Relaxed structures from a DFT study of a vacancy of Ba paired with a vacancy of O at the 180° domain wall on (100) in tetragonal BaTiO3

They can include metastable forms and reference structures, such as a clean host or a free molecule. Learned potentials proposed many of the starting structures, and made any amorphous part.

The defect with the wall at one place (Ba35O107Ti36), relaxed in r2SCAN+rVV10:
178
Lattice="8.3186 0 0 0 7.8106 0 -0.0004 0 35.1627" pbc="T T T"
O 2.056 1.969 0.012
O 6.215 1.969 0.011
O 2.056 5.874 0.012
O 6.215 5.874 0.01
Ti 1.926 1.97 1.939
Ti 6.084 1.97 1.942
Ti 1.926 5.875 1.942
Ti 6.085 5.875 1.945
O 2.107 0.017 1.967
O 6.266 0.017 1.965
O 0.095 1.97 1.964
O 4.254 1.97 1.964
O 2.107 3.922 1.967
O 6.266 3.922 1.965
O 0.095 5.875 1.964
O 4.254 5.875 1.964
Ba 4.083 0.017 3.909
Ba 8.242 0.017 3.909
O 2.106 1.97 3.929
O 6.265 1.97 3.927
Ba 4.083 3.924 3.909
Ba 8.242 3.924 3.909
O 2.106 5.876 3.928
O 6.266 5.876 3.926
O 2.109 0.019 5.885
O 6.268 0.019 5.882
O 0.102 1.971 5.875
Ti 1.927 1.971 5.851
O 4.261 1.971 5.876
Ti 6.086 1.971 5.855
O 2.109 3.923 5.885
O 6.268 3.923 5.881
O 0.103 5.876 5.876
Ti 1.928 5.877 5.857
O 4.261 5.876 5.874
Ti 6.086 5.876 5.86
Ba 4.09 0.018 7.822
Ba 8.247 0.018 7.822
O 2.112 1.971 7.845
O 6.272 1.972 7.841
Ba 4.09 3.926 7.822
Ba 8.247 3.926 7.822
O 2.117 5.877 7.841
O 6.271 5.877 7.837
O 2.116 0.021 9.8
O 6.272 0.022 9.792
O 0.11 1.973 9.794
Ti 1.937 1.974 9.762
O 4.263 1.973 9.787
Ti 6.089 1.973 9.768
O 2.116 3.923 9.8
O 6.272 3.922 9.793
O 0.112 5.878 9.783
Ti 1.938 5.879 9.771
O 4.264 5.878 9.792
Ti 6.091 5.878 9.777
Ba 4.098 0.025 11.738
Ba 8.253 0.02 11.726
Ba 4.098 3.925 11.74
Ba 8.252 3.93 11.724
O 6.289 5.877 11.736
O 2.126 1.972 11.766
O 6.261 1.971 11.761
O 2.115 5.876 11.755
O 2.118 0.022 13.71
O 6.28 0.022 13.697
O 0.103 1.974 13.678
Ti 1.923 1.98 13.677
Ti 6.11 1.98 13.693
O 2.122 3.919 13.715
O 6.276 3.921 13.696
O 0.108 5.885 13.702
Ti 1.945 5.888 13.691
O 4.269 5.883 13.684
Ti 6.115 5.887 13.693
O 4.279 1.975 13.763
Ba 8.262 0.011 15.64
Ba 4.117 4.008 15.625
Ba 8.274 3.962 15.61
O 6.291 5.872 15.615
Ba 4.111 7.777 15.614
O 1.985 1.958 15.708
O 6.376 1.962 15.69
O 2.115 5.874 15.659
O 6.237 0.055 17.543
O 2.08 0.05 17.565
Ti 2.296 1.998 17.617
O 4.154 2.013 17.566
Ti 6.015 1.984 17.625
O 6.365 3.844 17.564
O 1.967 3.851 17.586
O 0.05 5.887 17.567
O 4.333 5.862 17.585
Ti 1.836 5.978 17.648
Ti 6.17 5.96 17.65
O 2.081 1.976 19.48
O 6.283 1.974 19.453
O 2.15 5.836 19.512
O 6.248 5.827 19.518
Ba 4.12 3.991 19.611
Ba 8.257 3.952 19.565
Ba 4.11 7.782 19.601
Ti 1.854 1.938 21.433
O 4.32 1.967 21.421
Ti 1.864 5.917 21.446
O 2.149 0.01 21.503
O 6.248 0.006 21.503
O 0.068 1.982 21.482
Ti 6.157 1.959 21.457
O 2.092 3.911 21.457
O 6.303 3.9 21.467
O 0.069 5.85 21.486
O 4.315 5.875 21.479
Ti 6.172 5.932 21.465
Ba 4.15 0.019 23.408
Ba 8.3 0.018 23.398
O 2.057 1.964 23.417
O 6.233 1.962 23.426
Ba 4.15 3.921 23.381
Ba 8.313 3.92 23.435
O 2.05 5.868 23.421
O 6.249 5.863 23.44
O 2.016 0.013 25.378
O 6.173 0.012 25.385
Ti 2.198 1.967 25.351
O 4.027 1.968 25.375
Ti 6.355 1.968 25.367
O 8.185 1.963 25.386
O 2.016 3.918 25.382
O 6.174 3.915 25.386
Ti 2.197 5.874 25.355
O 4.026 5.87 25.372
Ti 6.359 5.874 25.366
O 8.189 5.874 25.393
Ba 0.042 0.015 27.325
Ba 4.198 0.013 27.324
O 2.019 1.966 27.341
O 6.174 1.965 27.343
Ba 0.042 3.919 27.328
Ba 4.197 3.92 27.321
O 2.021 5.872 27.342
O 6.172 5.871 27.347
O 2.015 0.014 29.299
O 6.173 0.014 29.3
Ti 2.197 1.967 29.269
O 4.022 1.967 29.291
Ti 6.355 1.967 29.275
O 8.18 1.967 29.291
O 2.015 3.92 29.299
O 6.174 3.919 29.299
Ti 2.197 5.872 29.271
O 4.021 5.872 29.293
Ti 6.355 5.872 29.274
O 8.181 5.872 29.291
Ba 0.035 0.015 31.239
Ba 4.194 0.015 31.24
Ba 0.035 3.921 31.24
Ba 4.194 3.921 31.239
O 2.012 1.968 31.257
O 6.171 1.968 31.257
O 2.012 5.873 31.257
O 6.171 5.873 31.257
O 2.003 0.016 33.217
O 6.162 0.016 33.216
Ti 2.186 1.968 33.183
O 4.017 1.968 33.203
Ti 6.346 1.968 33.187
O 8.176 1.968 33.203
O 2.003 3.921 33.217
O 6.162 3.921 33.216
Ti 2.186 5.874 33.185
O 4.016 5.874 33.203
Ti 6.346 5.873 33.187
O 8.176 5.874 33.203
Ba 4.132 0.016 35.156
Ba 8.291 0.016 35.156
Ba 4.132 3.922 35.156
Ba 8.291 3.922 35.156
